Relaxed structures: amorphous Ta75Hf10Zr8Ti7 oxide

A learned potential made each cell by melting and quenching, and DFT then relaxed it at 0 K.

A cell of the glass, with its volume free (Hf3O69Ta22Ti2Zr2), relaxed in r2SCAN+rVV10:
98
Lattice="10.8333 0 0 0 10.8333 0 0 0 10.8333" pbc="T T T"
O 4.443 1.182 0.061
O 2.034 2.397 0.175
Hf 2.539 0.324 0.277
O 6.898 6.254 0.545
Hf 7.815 10.374 0.466
O 6.752 1.219 0.712
O 3.324 4.885 0.859
O 1.112 9.606 0.887
O 9.877 6.755 0.985
O 1.743 7.202 1.069
O 0.385 4.503 1.473
Ta 8.475 5.56 1.472
Ti 6.434 7.8 1.632
Ta 0.487 2.608 1.672
O 4.639 8 1.846
O 3.748 10.587 1.826
Ta 5.212 1.114 1.922
O 9.353 10.33 1.968
O 1.225 0.802 2.113
Ta 0.548 6.344 2.23
O 6.804 9.616 2.238
O 7.791 3.963 2.3
O 4.494 2.741 2.399
Ta 0.207 9.986 2.609
Ta 3.389 4.394 2.674
O 9.849 2.38 2.773
O 7.62 6.981 2.789
O 6.866 1.384 3.1
O 1.88 3.136 3.229
O 4.776 5.601 3.231
O 2.076 5.78 3.227
O 0.007 8.054 3.162
Ta 4.076 9.172 3.238
O 9.711 5.688 3.326
Ti 8.123 2.671 3.505
O 2.289 9.15 3.69
O 5.143 10.721 3.735
Ta 7.191 10.473 4.173
O 8.201 8.908 4.44
Ta 8.939 7.087 4.48
O 0.169 10.351 4.52
O 4.733 7.975 4.56
O 8.567 0.839 4.736
O 3.477 4.279 4.842
O 7.374 3.457 4.949
Ta 4.218 6.117 5.021
O 0.339 2.109 5.357
Ta 1.969 3.024 5.375
O 3.253 1.57 5.484
O 8.002 6.129 5.648
Zr 1.283 8.764 5.574
O 2.561 6.866 5.743
O 10.326 7.513 5.771
O 6.4 10.377 5.879
Hf 10.086 0.619 6.122
O 5.594 5.654 6.107
O 1.247 4.598 6.263
O 2.655 9.975 6.51
Ta 6.926 4.294 6.59
O 10.773 9.739 6.93
Ta 3.205 0.742 7.237
O 8.713 4.004 7.204
O 2.25 2.53 7.392
O 8.464 8.996 7.402
O 8.426 0.747 7.495
O 6.03 2.966 7.459
Ta 1.832 5.952 7.473
O 1.298 7.858 7.494
O 3.62 5.448 7.749
Ta 6.976 10.077 7.663
O 4.949 0.601 7.889
Ta 10.105 8.042 7.861
O 0.001 1.389 7.977
O 10.644 6.035 8.117
O 6.123 8.383 8.185
O 7.041 5.38 8.461
Ta 9.095 5.019 8.78
O 10.342 3.514 8.972
O 8.661 7.052 8.977
O 2.292 0.825 9.056
O 1.898 4.351 9.129
Ta 9.288 1.596 9.153
Ta 1.25 2.592 9.18
Zr 5.828 1.925 9.385
Ta 6.66 7.069 9.401
O 6.779 10.773 9.418
O 7.74 2.59 9.481
O 2.246 6.655 9.462
O 10.772 8.616 9.523
O 4.728 3.611 9.703
Ta 3.673 5.115 9.777
O 4.902 6.561 9.866
O 3.019 9.426 10.059
O 9.273 10.802 10.057
Ta 1.636 8.241 10.312
O 8.78 4.719 10.627
O 10.528 2.004 10.778
O 7.044 8.554 10.783

A cell of the glass, with its volume free (Hf3O71Ta22Ti2Zr3), relaxed in r2SCAN+rVV10:
101
Lattice="11.3735 0 0 0 11.3735 0 0 0 11.3735" pbc="T T T"
Ta 9.369 8.627 0.423
O 3.548 5.257 0.471
O 5.115 8.613 0.466
O 0.467 6.18 0.577
Ta 1.28 2.201 0.701
O 9.45 3.894 0.872
O 10.656 9.829 1.243
O 5.458 3.372 1.375
Ti 10.824 4.841 1.437
O 11.344 1.008 1.453
O 1.019 3.868 1.673
Zr 2.317 5.963 1.794
O 2.489 1.455 1.891
O 3.013 7.852 2.135
O 9.274 7.837 2.214
Ta 4.747 8.799 2.283
O 4.356 10.531 2.542
O 7.889 2.181 2.731
Ta 11.251 10.934 2.705
O 1.844 10.245 2.844
Ta 6.05 2.735 3.037
O 10.349 5.463 3.013
O 4.914 1.381 3.347
O 3.106 5.19 3.375
O 1.006 6.96 3.424
O 6.191 8.225 3.423
O 9.528 11.329 3.375
Hf 3.078 0.559 3.607
Ta 10.401 7.302 3.613
Ta 1.966 8.61 3.818
O 11.219 9.089 3.781
O 0.837 0.693 4.098
Ta 8.797 1.45 4.3
O 3.868 8.519 4.26
O 5.38 3.899 4.371
O 10.213 2.547 4.665
O 2.682 2.344 4.814
O 7.026 2.017 4.979
Zr 3.235 4.269 5.104
O 9.542 6.978 5.193
Ta 5.601 8.082 5.298
O 1.009 4.214 5.36
Hf 0.681 2.182 5.494
O 3.479 11.247 5.528
O 1.892 9.04 5.637
O 7.538 4.599 5.928
O 7.217 7.405 5.924
O 8.831 0.422 5.953
O 4.654 6.63 6.024
Ta 6.308 3.155 6.344
O 5.662 9.702 6.266
O 0.48 6.871 6.487
Ta 8.487 6.09 6.581
O 10.711 9.596 6.612
O 4.614 3.879 6.71
O 11.29 0.944 6.938
O 10.11 4.985 6.946
O 2.616 5.315 6.877
Ti 0.753 8.56 6.949
O 5.67 1.263 7.133
Ta 0.616 5.038 7.135
Ta 4.446 11.036 7.071
Ta 9.694 10.972 7.423
O 0.918 3.071 7.665
Ta 4.325 5.698 7.846
O 8.573 9.361 7.886
O 7.115 3.142 8.04
O 6.233 5.811 8.127
O 3.275 0.93 8.239
O 3.701 9.699 8.152
O 8.591 6.808 8.304
O 8.168 0.236 8.634
O 9.768 2.488 8.715
O 1.09 8.479 8.732
O 3.815 7.138 8.847
Ta 0.099 1.713 8.861
Hf 6.671 1.503 9.034
O 0.833 5.673 9.028
O 10.714 11.334 9.048
O 5.803 10.879 9.136
O 4.098 4.406 9.245
Ta 7.388 9.802 9.241
O 6.323 8.202 9.454
Ta 7.305 6.323 9.724
O 8.625 4.877 9.841
Zr 4.118 8.809 10.002
Ta 3.388 1.027 10.064
Ta 0.914 7.216 10.119
O 5.086 2.029 10.241
O 1.42 1.074 10.288
Ta 9.199 3.248 10.431
O 11.207 2.856 10.64
O 10.606 8.044 10.555
O 7.777 2.116 10.657
O 6.139 5.168 10.739
O 3.561 10.716 10.745
O 2.459 7.839 10.93
O 8.24 9.912 10.939
Ta 4.657 3.985 11.028
O 2.929 2.776 11.095
O 8.136 7.245 11.202

A cell of the glass, with its volume free (Hf3O69Ta22Ti2Zr2), relaxed in r2SCAN+rVV10:
98
Lattice="11.0865 0 0 0 11.0865 0 0 0 11.0865" pbc="T T T"
O 8.429 10.101 0.004
O 10.686 2.736 0.086
O 4.579 4.15 0.234
Zr 2.429 4.447 0.184
Ta 5.253 8.126 0.217
O 10.13 7.532 0.274
Ta 10.205 9.528 0.439
O 1.05 9.047 0.645
Ta 6.424 3.078 0.751
O 5.114 1.815 1.022
O 2.109 2.525 1.042
O 6.906 8.315 1.22
Ta 0.373 1.408 1.281
O 3.788 8.89 1.438
O 5.099 6.57 1.545
O 9.919 0.136 1.742
Ta 3.483 1.061 1.73
O 7.967 2.447 1.768
O 2.195 5.544 1.768
O 1.728 0.279 2.069
O 6.117 4.147 2.402
O 9.715 8.774 2.393
O 4.623 10.928 2.834
O 10.665 2.053 2.933
Zr 7.719 8.577 2.911
Ta 8.823 1.256 2.963
O 7.669 10.72 2.998
O 3.691 2.252 3.148
Ta 5.472 5.732 3.157
Ti 3.993 9.007 3.262
O 7.276 6.541 3.358
O 1.008 7.54 3.522
Hf 2.29 5.988 3.66
O 3.969 7.199 3.77
O 5.852 9.052 3.905
O 6.66 1.771 4.014
O 3.973 4.768 3.973
Ta 10.687 8.531 4.152
O 11.02 10.334 4.183
O 8.372 3.96 4.331
Ta 6.032 11.004 4.276
O 1.535 4.2 4.357
O 2.809 9.715 4.422
O 8.943 7.77 4.643
O 9.066 1.173 4.849
Hf 3.18 3.032 4.808
Ta 8.39 5.752 4.924
O 2.064 1.221 5.138
O 6.359 5.163 5.116
O 10.346 5.568 5.077
Ta 6.701 3.238 5.276
Hf 11.071 0.85 5.398
O 4.679 0.18 5.553
O 7.27 10.536 5.691
O 4.932 2.941 5.802
O 10.851 2.798 5.927
Ta 0.481 4.474 6.046
O 1.877 6.187 6.017
O 0.132 8.327 6.084
Ta 2.888 10.74 6.11
O 7.539 2.436 6.779
O 2.37 3.536 6.762
O 8.377 5.42 6.791
O 1.038 10.829 6.843
O 9.859 10.949 6.824
O 2.987 8.947 6.923
Ta 8.04 0.57 7.008
Ta 1.569 7.717 7.057
O 3.316 0.812 7.696
O 0.121 4.67 7.897
O 6.593 0.028 8.114
O 6.165 5.129 8.054
Ta 3.103 2.575 8.204
O 0.149 1.676 8.558
Ta 7.97 4.921 8.619
Ta 10.943 10.838 8.614
O 0.93 7.294 8.738
O 4.694 3.195 8.805
O 8.878 0.355 8.863
O 9.072 3.417 8.923
O 1.608 10.054 9.076
O 8.975 6.31 9.297
Ta 10.934 3.359 9.397
O 10.275 9.263 9.499
O 1.922 3.08 9.585
Ta 5.043 5.061 9.644
O 3.229 5.479 9.621
Ti 10.681 6.694 9.937
Ta 7.21 11.027 9.962
O 5.752 6.803 10.057
O 3.632 8.313 10.105
O 6.951 4.346 10.38
O 0.416 5.094 10.472
O 5.846 9.815 10.517
O 7.025 1.658 10.553
Ta 2.48 9.643 10.681
O 0.063 0.157 10.775
O 3.341 0.184 11.024

A cell of the glass, with its volume free (Hf3O69Ta22Ti2Zr2), relaxed in r2SCAN+rVV10:
98
Lattice="10.7967 0 0 0 10.7967 0 0 0 10.7967" pbc="T T T"
O 7.144 4.605 0.116
O 1.91 10.16 0.069
Ta 7.454 0.816 0.16
Hf 4.305 1.965 0.445
O 4.383 3.98 0.37
O 8.245 7.31 0.415
Ta 10.787 10.243 0.443
O 0.103 6.234 0.567
O 8.671 2.285 0.705
Ta 3.412 9.383 0.877
Ta 5.301 5.398 1.137
O 2.081 7.743 1.074
O 8.933 10.69 1.15
Ta 0.444 4.307 1.178
O 6.314 2.04 1.269
O 6.646 9.797 1.327
O 4.1 0.19 1.451
O 9.343 4.781 1.529
O 2.618 2.192 1.709
O 6.117 7.379 1.718
Ta 7.808 3.55 1.769
O 10.339 8.794 1.9
Hf 9.444 6.967 2.001
O 0.534 0.269 2.139
O 3.954 6.139 2.126
O 1.756 5.154 2.16
O 0.149 3.029 2.513
O 6.239 4.506 2.498
O 3.853 8.67 2.697
Ta 2.346 6.93 2.832
Ti 6.394 8.748 2.859
Ta 1.494 1.749 3.084
O 8.185 8.456 3.334
Hf 9.623 10.26 3.329
O 8.374 3.012 3.473
O 8.45 6.008 3.516
O 0.409 6.77 3.521
O 5.472 10.207 3.778
O 2.4 0.352 4.086
O 7.915 0.263 4.167
O 10.489 1.185 4.24
O 1.995 8.464 4.153
O 5.959 7.526 4.344
O 2.24 3.1 4.378
Ta 3.618 9.788 4.397
O 3.138 6.089 4.557
O 6.164 2.427 4.877
O 10.272 9.15 4.876
Ta 9.397 2.591 5.018
Ta 7.822 6.938 4.979
Ta 6.313 0.611 5.145
Ta 0.52 7.679 5.329
O 10.731 3.738 5.533
Ta 2.457 4.435 5.623
Ti 4.75 6.568 5.574
O 3.997 8.48 5.72
O 4.446 0.251 5.769
O 4.414 4.513 5.829
O 6.583 5.752 5.842
O 9.576 6.687 5.939
O 1.169 5.787 6.085
O 7.639 8.523 6.149
O 8.114 3.716 6.206
Ta 6.177 3.734 6.412
O 9.114 1.416 6.469
O 1.626 8.278 6.782
O 6.788 0.237 6.962
O 5.311 2.373 7.345
Zr 10.294 4.946 7.265
O 4.369 6.735 7.293
O 2.223 3.624 7.368
Ta 3.376 8.48 7.677
O 0.88 1.05 7.799
Ta 7.375 9.307 7.805
O 5.34 9.307 7.948
O 9.176 10.027 7.958
O 3.054 10.28 8.041
Zr 4.746 0.575 8.095
Ta 9.697 1.043 8.212
O 6.212 4.582 8.177
O 10.41 3.156 8.288
O 8.819 5.454 8.513
Ta 1.521 2.515 8.748
O 0.555 6.077 8.652
O 7.207 7.596 8.796
O 8.134 1.425 9.246
Ta 7.183 5.628 9.305
O 2.701 7.709 9.294
O 3.201 1.836 9.451
O 7.382 9.839 9.809
O 5.59 0.907 9.952
O 10.63 0.871 10.04
Ta 0.982 7.259 9.99
O 10.656 8.72 9.957
O 5.627 6.514 10.293
O 1.139 3.541 10.406
O 4.733 8.897 10.508
Ta 6.629 8.281 10.744

A cell of the glass, with its volume free (Hf3O71Ta22Ti2Zr3), relaxed in r2SCAN+rVV10:
101
Lattice="11.2329 0 0 0 11.2329 0 0 0 11.2329" pbc="T T T"
O 8.484 4.23 0.101
Ta 0.584 9.192 0.077
O 5.755 6.901 0.285
O 7.231 9.394 0.44
O 1.177 4.909 0.571
O 3.59 0.676 0.94
O 0.91 10.895 1.146
Zr 7.542 -0.001 1.33
O 1.853 2.381 1.307
O 3.819 5.814 1.449
Hf 10.907 1.539 1.616
Ta 2.585 4.139 1.643
O 9.653 6.023 1.625
O 0.113 8.389 1.812
O 9.372 0.339 1.889
Ta 8.611 4.352 2.024
O 10.116 3.235 2.229
Ta 2.457 0.108 2.337
O 7.411 2.752 2.266
O 6.916 5.487 2.265
O 5.807 0.622 2.406
O 4.36 3.308 2.409
Ta 5.391 6.507 2.38
O 3.556 9.871 2.494
O 5.596 8.287 2.782
Ta 10.362 7.174 2.88
Ta 5.79 2.469 3.203
O 2.003 4.81 3.252
O 7.277 10.105 3.345
O 0.717 1.006 3.357
Hf 5.229 10.1 3.54
O 8.979 8.061 3.647
O 3.266 1.144 3.724
O 8.95 4.917 3.88
O 4.647 6.04 4.067
O 0.013 6.23 4.269
O 6.246 3.928 4.42
O 1.881 10.201 4.409
O 10.212 10.236 4.389
Ti 8.457 9.692 4.628
O 5.413 1.496 4.911
Ta 0.348 0.079 4.981
Zr 1.952 5.493 5.092
O 3.408 3.72 5.186
O 2.179 7.543 5.262
O 4.352 9.62 5.277
O 8.124 0.238 5.447
Ta 9.943 4.724 5.446
Ta 3.633 1.941 5.478
Ta 5.434 5.128 5.637
O 0.526 4.292 5.835
Ta 2.622 9.223 5.926
O 10.533 1.226 6.041
O 1.877 1.21 6.08
O 8.913 3.261 6.104
O 7.906 8.703 6.075
O 9.419 6.159 6.444
O 6.641 6.332 6.379
O 3.688 5.746 6.518
O 0.59 9.842 6.551
Ta 8.737 1.384 6.744
O 5.548 3.779 6.947
O 3.949 1.789 7.41
Ta 8.128 7.317 7.38
O 2.922 10.535 7.538
O 6.919 1.368 7.614
O 3.038 8.157 7.64
O 9.78 8.237 7.992
O 9.248 11.061 7.974
Ta 2.054 1.036 8.108
Ta 10.801 9.775 8.201
Ta 5.694 2.512 8.335
O 1.458 5.833 8.274
Ta 3.28 6.354 8.279
O 0.325 0.519 8.499
O 9.171 2.449 8.626
O 8.212 5.777 8.685
O 7.188 8.205 8.855
O 4.533 5.059 9.055
O 1.076 9.184 9.208
O 2.132 2.566 9.27
O 6.85 3.55 9.352
Zr 3.243 9.444 9.364
Ta 8.676 4.168 9.483
O 4.494 7.547 9.502
O 10.573 4.646 9.56
O 2.722 0.236 9.801
Hf 9.561 0.831 9.854
O 4.886 1.829 9.958
O 5.096 9.962 10.044
Ta 0.714 5.745 10.153
O 2.661 6.305 10.303
O 10.347 10.142 10.281
Ta 6.185 8.507 10.395
O 0.004 7.353 10.661
O 7.856 0.827 10.81
Ta 3.229 1.935 10.775
Ti 4.352 5.765 10.75
O 10.775 1.856 10.94
O 3.681 3.848 11.18
O 2.418 8.984 11.228

A cell of the glass, with its volume free (Hf3O69Ta22Ti2Zr2), relaxed in r2SCAN+rVV10:
98
Lattice="10.8568 0 0 0 10.8568 0 0 0 10.8568" pbc="T T T"
O 5.857 4.908 0.068
Ta 10.493 10.146 0.151
O 3.716 5.867 0.315
O 9.768 8.444 0.304
O 1.554 9.62 0.391
O 6.962 2.514 0.596
O 1.748 3.94 0.551
O 10.687 5.566 0.644
O 2.751 0.871 0.68
Ta 8.905 6.683 0.763
O 7.212 7.638 0.929
O 8.14 4.853 1.038
O 4.28 2.942 1.095
Hf 1.882 6.07 1.258
Ta 3.35 9.979 1.401
O 5.101 8.882 1.543
O 10.645 0.295 1.699
Ti 4.825 4.971 1.744
O 4.838 0.335 1.831
O 2.694 7.913 1.864
O 10.031 3.077 1.994
Ta 5.696 1.941 2.154
Ta 8.198 3.531 2.466
O 9.358 6.79 2.529
O 6.162 3.943 2.575
O 5.359 6.43 2.605
O 3.077 4.934 2.698
O 7.527 1.785 2.898
Ta 6.244 8.088 2.922
O 7.894 9.143 2.991
Zr 0.174 1.69 3.089
O 0.045 8.815 3.054
O 2.603 10.016 3.148
O 1.126 6.432 3.188
Ta 1.789 8.301 3.649
O 1.945 1.91 3.854
O 4.944 2.02 3.871
Ta 9.296 8.193 3.899
O 8.563 4.414 4.038
O 7.392 7.002 4.167
O 5.265 8.864 4.293
Ta 2.204 5.219 4.446
O 9.828 1.298 4.572
O 0.575 4.231 4.898
O 3.055 6.974 4.851
O 6.905 10.675 5.026
Hf 3.504 2.002 5.105
O 3.33 4.001 5.228
O 9.683 6.858 5.23
O 9.432 9.557 5.34
Ta 8.063 5.71 5.425
O 1.165 8.687 5.37
Ta 8.496 0.539 5.677
O 3.892 0.106 5.776
O 6.573 4.551 5.852
Ta 5.349 9.913 5.974
O 7.719 2.159 6.246
O 1.622 5.814 6.526
O 1.104 0.188 6.73
O 4.769 2.426 6.783
Ta 0.233 4.479 6.803
O 9.256 4.781 6.789
O 7.331 6.923 6.803
O 4.528 8.388 6.799
Zr 0.021 9.309 6.892
Ta 3.218 7.028 6.959
Ta 6.358 3.188 7.129
O 0.684 2.707 7.265
O 4.32 5.601 7.381
O 9.077 0.089 7.463
O 6.31 10.534 7.541
O 1.785 8.345 7.744
O 9.73 7.966 7.92
Ta 1.163 1.146 8.321
Ta 8.047 7.365 8.449
O 6.336 4.469 8.629
O 7.102 2.131 8.792
O 0.449 4.821 8.78
O 2.886 1.343 8.869
Ta 7.512 0.268 9.002
O 3.371 7.05 8.974
O 0.591 10.181 9.128
O 7.63 9.021 9.24
O 5.968 7.109 9.311
Ta 4.673 5.532 9.413
O 3.74 3.8 9.45
Ta 2.158 8.537 9.634
O 8.584 6.093 9.709
O 9.116 3.425 9.946
O 0.76 2.198 10.01
O 9.113 0.264 10.14
Ti 7.286 3.769 10.237
O 3.864 9.228 10.295
Ta 10.808 4.014 10.357
O 1.345 7.156 10.446
O 6.29 10.735 10.358
Hf 5.932 8.741 10.516
Ta 2.881 2.55 10.635
